Relaxed point defects in CdHfN2 (P3m1)

Each is one defect in a periodic cell, named by the atoms that it adds and removes. Nearby atoms may have rearranged, and its site needn't be the most stable one. Unless it was free, the lattice is the bulk crystal's, which may come from another functional.

One N vacancy (Cd16Hf16N31), relaxed in r2SCAN:
63
Lattice="8.2776 2.8674 -5.7452 -1.6555 8.6023 -5.7452 -1.6555 8.6023 5.7452" pbc="T T T"
Hf 4.984 10.522 -8.89
N 4.976 8.606 -7.916
N 3.325 11.479 -7.924
N 4.934 14.356 -7.884
Cd 6.609 5.742 -5.771
Cd 4.908 8.618 -5.773
Cd 3.306 11.459 -5.776
Cd -1.46 8.695 -5.688
Cd 1.452 8.72 -5.69
Cd 0.017 11.254 -5.688
Cd 4.985 14.327 -5.74
N 6.654 3.833 -4.399
N 1.632 6.717 -4.379
N 4.951 6.7 -4.398
N 3.277 9.565 -4.379
N 6.609 9.554 -4.389
N 1.661 12.416 -4.387
N 4.98 12.412 -4.392
N 3.321 15.287 -4.391
N 4.977 18.161 -4.387
Hf 1.667 4.722 -3.125
Hf 4.909 4.787 -3.135
Hf 0.002 7.501 -3.054
Hf 3.282 7.663 -3.147
Hf 6.587 7.692 -3.135
Hf 5.022 10.532 -3.125
Hf -1.784 10.588 -3.067
Hf 1.782 10.585 -3.054
Hf 0.002 13.362 -3.145
Hf 3.324 13.414 -3.136
Hf 4.945 16.221 -3.136
Hf 1.65 16.252 -3.113
N 3.3 5.743 -2.164
N -1.617 8.628 -2.216
N 1.608 8.629 -2.207
N 4.954 8.608 -2.164
N -0.003 11.424 -2.216
N -1.657 14.321 -2.179
N 1.657 14.327 -2.171
N 4.971 14.335 -2.166
N 1.663 2.867 -2.135
N -0.003 5.7 -2.127
N 3.34 11.49 -2.127
N 0.018 17.194 -2.136
Cd 0.004 5.702 0.016
Cd 3.307 5.713 -0.021
Cd -1.638 8.598 -0.046
Cd 1.655 8.602 -0.037
Cd 4.983 8.617 -0.021
Cd 0.013 11.457 -0.046
Cd 3.342 11.483 0.016
Cd -1.649 14.347 -0.03
Cd 1.613 14.381 -0.028
N 0.008 3.791 1.346
N 1.659 6.69 1.347
N 3.313 9.555 1.347
N 0.007 9.554 1.362
N -1.637 12.421 1.354
N 1.652 12.439 1.356
Hf 0.023 7.647 2.648
Hf -1.633 10.501 2.635
Hf 1.667 10.493 2.648
N -1.651 8.596 3.61
